Relaxed crystal structures

Ca3Cu2O4Br2 (I4/mmm), relaxed in optB86b-vdW:
{"group": "I4/mmm", "cell": {"a": 3.853, "c": 23.422}, "sites": [["Ca", "2a", 0, 0, 0], ["Ca", "4e", 0, 0, 0.1332], ["Cu", "4e", 0, 0, 0.4354], ["O", "8g", 0, 0.5, 0.0678], ["Br", "4e", 0, 0, 0.3072]]}

Ca3Cu2O4Cl2 (I4/mmm), relaxed in optB86b-vdW:
{"group": "I4/mmm", "cell": {"a": 3.85, "c": 21.108}, "sites": [["Ca", "2a", 0, 0, 0], ["Ca", "4e", 0, 0, 0.1483], ["Cu", "4e", 0, 0, 0.4302], ["O", "8g", 0, 0.5, 0.0751], ["Cl", "4e", 0, 0, 0.2975]]}

Ag2Sr3O4Cl2 (I4/mmm), relaxed in optB86b-vdW:
{"group": "I4/mmm", "cell": {"a": 4.189, "c": 21.836}, "sites": [["Sr", "2a", 0, 0, 0], ["Sr", "4e", 0, 0, 0.1536], ["Ag", "4e", 0, 0, 0.4302], ["O", "8g", 0, 0.5, 0.0782], ["Cl", "4e", 0, 0, 0.2944]]}

Sr3Au2O4Cl2 (I4/mmm), relaxed in optB86b-vdW:
{"group": "I4/mmm", "cell": {"a": 4.208, "c": 22.145}, "sites": [["Sr", "2a", 0, 0, 0], ["Sr", "4e", 0, 0, 0.1549], ["Au", "4e", 0, 0, 0.432], ["O", "8g", 0, 0.5, 0.0797], ["Cl", "4e", 0, 0, 0.293]]}

Ba4Bi4I3 (I4/mmm), relaxed in optB86b-vdW:
{"group": "I4/mmm", "cell": {"a": 4.719, "c": 38.996}, "sites": [["I", "2a", 0, 0, 0], ["Ba", "4e", 0, 0, 0.4481], ["Bi", "8g", 0, 0.5, 0.1176], ["Ba", "4e", 0, 0, 0.1884], ["I", "4e", 0, 0, 0.2826]]}

Ba4Sb4I3 (I4/mmm), relaxed in optB86b-vdW:
{"group": "I4/mmm", "cell": {"a": 4.604, "c": 39.084}, "sites": [["I", "2a", 0, 0, 0], ["Ba", "4e", 0, 0, 0.4474], ["Sb", "8g", 0, 0.5, 0.1169], ["Ba", "4e", 0, 0, 0.1861], ["I", "4e", 0, 0, 0.2822]]}

Sr4Sb4I3 (I4/mmm), relaxed in optB86b-vdW:
{"group": "I4/mmm", "cell": {"a": 4.504, "c": 37.331}, "sites": [["I", "2a", 0, 0, 0], ["Sr", "4e", 0, 0, 0.4458], ["Sb", "8g", 0, 0.5, 0.1177], ["Sr", "4e", 0, 0, 0.1863], ["I", "4e", 0, 0, 0.2829]]}

SrSbI (P4/nmm), relaxed in optB86b-vdW:
{"group": "P4/nmm", "origin": 1, "cell": {"a": 4.451, "c": 10.089}, "sites": [["Sb", "2a", 0, 0, 0], ["Sr", "2c", 0, 0.5, 0.2597], ["I", "2c", 0, 0.5, 0.6221]]}

K2Sr2Sb4I3 (I4/mmm), relaxed in optB86b-vdW:
{"group": "I4/mmm", "cell": {"a": 4.384, "c": 40.142}, "sites": [["I", "2a", 0, 0, 0], ["K", "4e", 0, 0, 0.452], ["Sb", "8g", 0, 0.5, 0.1202], ["Sr", "4e", 0, 0, 0.1865], ["I", "4e", 0, 0, 0.2814]]}

Ba4Sb5I2 (I4/mmm), relaxed in optB86b-vdW:
{"group": "I4/mmm", "cell": {"a": 4.438, "c": 41.262}, "sites": [["Sb", "2a", 0, 0, 0], ["Ba", "4e", 0, 0, 0.4523], ["Sb", "8g", 0, 0.5, 0.1171], ["Ba", "4e", 0, 0, 0.1849], ["I", "4e", 0, 0, 0.2808]]}

Ba4Sb5Br2 (I4/mmm), relaxed in optB86b-vdW:
{"group": "I4/mmm", "cell": {"a": 4.393, "c": 39.683}, "sites": [["Sb", "2a", 0, 0, 0], ["Ba", "4e", 0, 0, 0.4502], ["Sb", "8g", 0, 0.5, 0.1222], ["Ba", "4e", 0, 0, 0.193], ["Br", "4e", 0, 0, 0.2797]]}

Ba4Sb5Br2 (I4/mmm), relaxed in r2SCAN+rVV10:
{"group": "I4/mmm", "cell": {"a": 4.388, "c": 39.933}, "sites": [["Sb", "2a", 0, 0, 0], ["Ba", "4e", 0, 0, 0.4502], ["Sb", "8g", 0, 0.5, 0.1223], ["Ba", "4e", 0, 0, 0.193], ["Br", "4e", 0, 0, 0.2793]]}
